Relaxed surfaces of SrCeBiAuO6 (Pm)

Miller indices refer to the conventional cell with roughly a = 3.9 Å, b = 5.6 Å, c = 6.7 Å, beta = 102.4°. A slab's termination, or an adsorbate's site, needn't be the most stable one. Unless it was free, the lattice is the bulk crystal's, which may come from another functional.

A (110) slab (4 Au, 4 Bi, 4 Ce, 24 O and 4 Sr atoms), relaxed in PBEsol with the first 18 atoms held:
40
Lattice="6.7729 0 0 -0.8289 6.809 0 0 0 27.2686" pbc="T T F"
O 3.158 5.256 11.216
O 5.565 1.98 11.686
Bi 1.588 3.809 11.681
Au 0.217 0.677 12.081
Ce 3.658 0.666 12.066
Sr 5.094 4.302 12.407
O 0.793 6.11 12.496
O 3.158 2.844 12.855
O 4.736 6.638 13.148
O 0.793 3.72 14.121
O 3.158 0.598 14.381
Bi 0.759 5.96 14.846
O 4.736 4.131 14.851
Ce 2.829 2.818 15.232
Au 6.161 2.828 15.247
Sr 4.265 6.454 15.573
O 0.793 1.453 15.662
O 2.329 4.995 16.021
O 1.745 6.202 7.886
O 3.883 3.101 8.223
O 5.418 6.563 8.385
Bi 2.429 1.584 8.616
Au 0.174 5.365 8.858
Ce 3.617 5.255 8.964
Sr 5.871 2.119 9.239
O 1.529 3.959 9.346
O 3.965 0.73 9.79
O 5.558 4.481 9.954
O 1.606 1.573 10.894
O 4.747 1.983 16.327
O -0.133 5.95 17.183
O 2.351 2.695 17.453
Bi 0.796 1.297 17.986
O 3.921 6.302 18.014
Ce 2.011 4.981 18.328
Au 5.349 4.996 18.415
Sr 4.212 1.817 18.723
O 0.147 3.813 18.838
O 2.356 0.287 19.002
O 3.837 4.121 19.389

A (010) slab (6 Au, 6 Bi, 6 Ce, 36 O and 6 Sr atoms), relaxed in PBEsol:
60
Lattice="6.7729 0 0 -1.6577 7.6548 0 0 0 32.4745" pbc="T T F"
Sr 6.451 0.094 8.208
Bi 3.067 4.52 8.216
O 4.992 5.389 8.962
O -0.385 2.107 9.229
O 3.469 2.666 9.188
O 2.704 6.612 9.167
O 1.325 4.325 9.367
O 1.618 0.194 9.462
Au 4.928 2.378 10.524
Ce 1.466 2.271 10.574
Au 4.037 6.091 10.575
Ce 0.725 6.208 10.632
O 6.347 1.941 11.836
O 5.535 5.706 11.79
O 3.527 2.737 11.923
O 2.017 0.449 12.03
O 1.167 4.371 12.016
O 2.822 6.672 12.045
Sr 0.034 0.004 13.384
Sr -0.785 3.851 13.392
Bi 3.566 0.922 13.452
Bi 2.724 4.727 13.464
O 1.961 0.48 14.891
O 6.312 1.915 14.92
O 3.492 2.781 14.871
O 1.131 4.282 14.889
O 5.48 5.746 14.923
O 2.647 6.578 14.886
Ce 1.447 2.341 16.233
Au 4.897 2.333 16.234
Ce 0.618 6.168 16.242
Au 4.068 6.161 16.241
O 1.96 0.455 17.586
O 6.309 1.919 17.552
O 3.476 2.751 17.589
O 1.133 4.307 17.583
O 5.483 5.742 17.554
O 2.663 6.609 17.603
Bi 3.553 0.9 19.011
Bi 2.738 4.75 19.023
Sr 0.043 0.023 19.083
Sr -0.795 3.832 19.091
O 3.65 2.845 20.43
O 1.188 4.277 20.445
O 1.996 0.544 20.458
O 5.518 5.768 20.639
O 2.698 6.565 20.552
O 6.364 1.878 20.684
Ce 1.554 2.38 21.842
Au 4.866 2.263 21.899
Ce 0.637 6.098 21.9
Au 4.1 6.205 21.951
O 0.789 4.021 23.012
O 2.154 0.497 23.107
O -1.214 5.935 23.246
O 3.533 2.784 23.307
O 2.64 6.494 23.287
O 5.821 1.562 23.512
Bi 3.896 0.693 24.258
Sr 5.622 3.922 24.266

A (100) slab (3 Au, 3 Bi, 3 Ce, 18 O and 3 Sr atoms), relaxed in PBEsol with the first 10 atoms held:
30
Lattice="5.6315 0 0 0 6.7729 0 0 0 25.9721" pbc="T T F"
O 1.445 1.622 11.617
O 4.186 1.622 11.617
Au 2.816 0.217 12.047
Ce 2.816 3.658 12.029
O 1.515 5.565 12.453
O 4.116 5.565 12.453
Bi 0 1.588 13.476
O 1.458 3.158 13.905
O 4.173 3.158 13.905
Sr 0 5.094 14.355
O 1.531 2.622 7.842
O 4.101 2.622 7.842
Au 2.816 1.084 8.178
Ce 2.816 4.517 8.441
O 1.549 6.353 8.508
O 4.082 6.353 8.508
Bi 0 2.408 9.418
O 1.451 4.01 10.172
O 4.181 4.01 10.172
Sr 0 5.975 10.455
O 1.396 0.691 15.455
O 4.236 0.691 15.455
Ce 2.816 2.812 15.813
Au 2.816 6.137 15.92
O 1.501 4.749 16.346
O 4.13 4.749 16.346
Bi 0 0.8 17.21
O 1.396 2.338 17.56
O 4.236 2.338 17.56
Sr 0 4.139 18.007

A (11-1) slab (4 Au, 4 Bi, 4 Ce, 24 O and 4 Sr atoms), relaxed in PBEsol with the first 15 atoms held:
40
Lattice="6.8593 0 0 -1.4174 6.9261 0 0 0 27.298" pbc="T T F"
O -0.212 6.648 11.771
Sr 2.386 1.873 12.005
O 3.263 4.777 12.44
Ce 5.822 0.059 12.554
O 0.024 2.147 12.697
Bi 1.035 5.318 12.977
O 3.6 0.212 13.362
O 5.513 5.237 13.936
Au 3.978 3.955 14.128
O 2.512 2.656 14.351
O 5.828 0.668 14.844
Sr 0.15 2.819 15.078
O 1.027 5.723 15.513
Ce 3.586 1.005 15.627
O 4.647 3.093 15.77
O 3.1 3.051 7.897
Au 1.571 1.852 7.993
O 0.161 0.453 8.075
O 1.88 5.85 8.839
Sr 4.686 1.042 8.852
O 5.562 3.881 9.361
Ce -0.288 5.972 9.555
O 2.094 1.227 9.717
Bi 3.156 4.405 9.716
O 4.407 6.248 10.358
O 0.927 4.238 10.939
Au 6.202 3.019 11.053
O 4.721 1.723 11.224
Bi -1.221 6.242 16.031
O 1.375 1.196 16.388
Au 1.706 4.895 17.234
O 3.314 6.086 17.159
O 0.178 3.65 17.358
O 3.564 1.488 18.001
Sr 4.684 3.724 18.15
Ce 1.19 1.969 18.467
O -1.237 6.811 18.484
O 2.325 3.907 18.849
Bi 5.02 0.287 19.124
O 6.045 2.158 19.418
